Relaxed crystal structures

Y11Ge10 (I4/mmm), relaxed in r2SCAN:
{"group": "I4/mmm", "cell": {"a": 10.911, "c": 16.515}, "sites": [["Y", "4e", 0, 0, 0.3401], ["Y", "8h", 0.1768, 0.1768, 0], ["Y", "16n", 0, 0.2529, 0.1903], ["Y", "16n", 0, 0.323, 0.3986], ["Ge", "4d", 0, 0.5, 0.25], ["Ge", "4e", 0, 0, 0.1165], ["Ge", "8h", 0.3813, 0.3813, 0], ["Ge", "8i", 0.3584, 0, 0], ["Ge", "16m", 0.2089, 0.2089, 0.3172]]}

YZrGe2 (Pmn21), relaxed in r2SCAN:
{"group": "Pmn2_1", "cell": {"a": 3.934, "b": 7.544, "c": 5.571}, "sites": [["Y", "2a", 0, 0.9273, 0.12], ["Zr", "2a", 0, 0.4345, 0.3658], ["Ge", "2a", 0, 0.7815, 0.6448], ["Ge", "2a", 0, 0.307, 0.8404]]}

YThGe2 (Amm2), relaxed in r2SCAN:
{"group": "Amm2", "cell": {"a": 4.182, "b": 4.278, "c": 10.981}, "sites": [["Y", "2a", 0, 0, 0.138], ["Ge", "2a", 0, 0, 0.4122], ["Th", "2b", 0.5, 0, 0.8647], ["Ge", "2b", 0.5, 0, 0.5903]]}

YHfGe2 (Pmn21), relaxed in r2SCAN:
{"group": "Pmn2_1", "cell": {"a": 3.935, "b": 7.464, "c": 5.534}, "sites": [["Y", "2a", 0, 0.927, 0.12], ["Hf", "2a", 0, 0.4341, 0.3627], ["Ge", "2a", 0, 0.7799, 0.6461], ["Ge", "2a", 0, 0.3102, 0.8354]]}

LuYGe2 (Amm2), relaxed in r2SCAN:
{"group": "Amm2", "cell": {"a": 3.914, "b": 4.219, "c": 10.592}, "sites": [["Y", "2a", 0, 0, 0.1384], ["Ge", "2a", 0, 0, 0.413], ["Lu", "2b", 0.5, 0, 0.8622], ["Ge", "2b", 0.5, 0, 0.5861]]}

YGe (Pnma), relaxed in r2SCAN:
{"group": "Pnma", "cell": {"a": 7.974, "b": 3.941, "c": 5.78}, "sites": [["Y", "4c", 0.1804, 0.25, 0.1187], ["Ge", "4c", 0.0416, 0.25, 0.6424]]}

SmYGe2 (Pmn21), relaxed in r2SCAN:
{"group": "Pmn2_1", "cell": {"a": 3.972, "b": 8.065, "c": 5.838}, "sites": [["Sm", "2a", 0, 0.9302, 0.119], ["Y", "2a", 0, 0.4309, 0.3825], ["Ge", "2a", 0, 0.7867, 0.6422], ["Ge", "2a", 0, 0.2946, 0.8608]]}

LaYGe2 (Pmn21), relaxed in PBEsol:
{"group": "Pmn2_1", "cell": {"a": 3.98, "b": 8.206, "c": 5.868}, "sites": [["La", "2a", 0, 0.9307, 0.119], ["Y", "2a", 0, 0.4326, 0.3843], ["Ge", "2a", 0, 0.7761, 0.6406], ["Ge", "2a", 0, 0.3005, 0.8645]]}

SmYGe2 (Pmn21), relaxed in PBEsol:
{"group": "Pmn2_1", "cell": {"a": 3.934, "b": 7.971, "c": 5.779}, "sites": [["Sm", "2a", 0, 0.9303, 0.119], ["Y", "2a", 0, 0.431, 0.3827], ["Ge", "2a", 0, 0.7862, 0.6425], ["Ge", "2a", 0, 0.2943, 0.8605]]}

NdYGe2 (Pmn21), relaxed in r2SCAN:
{"group": "Pmn2_1", "cell": {"a": 3.995, "b": 8.14, "c": 5.881}, "sites": [["Nd", "2a", 0, 0.9299, 0.119], ["Y", "2a", 0, 0.4314, 0.3831], ["Ge", "2a", 0, 0.7827, 0.6415], ["Ge", "2a", 0, 0.2974, 0.8629]]}

SmYGe2 (P21/m), relaxed in r2SCAN:
{"group": "P2_1/m", "cell": {"a": 8.689, "b": 3.985, "c": 5.828, "beta": 111.83}, "sites": [["Sm", "2e", 0.0695, 0.25, 0.2769], ["Y", "2e", 0.5688, 0.25, 0.2762], ["Ge", "2e", 0.2125, 0.25, 0.8353], ["Ge", "2e", 0.7037, 0.25, 0.831]]}

SmYGe2 (Cmcm), relaxed in r2SCAN:
{"group": "Cmcm", "cell": {"a": 4.374, "b": 13.147, "c": 6.534}, "sites": [["Sm", "4c", 0, 0.0474, 0.25], ["Y", "4c", 0, 0.7766, 0.25], ["Ge", "8f", 0, 0.3956, 0.0501]]}
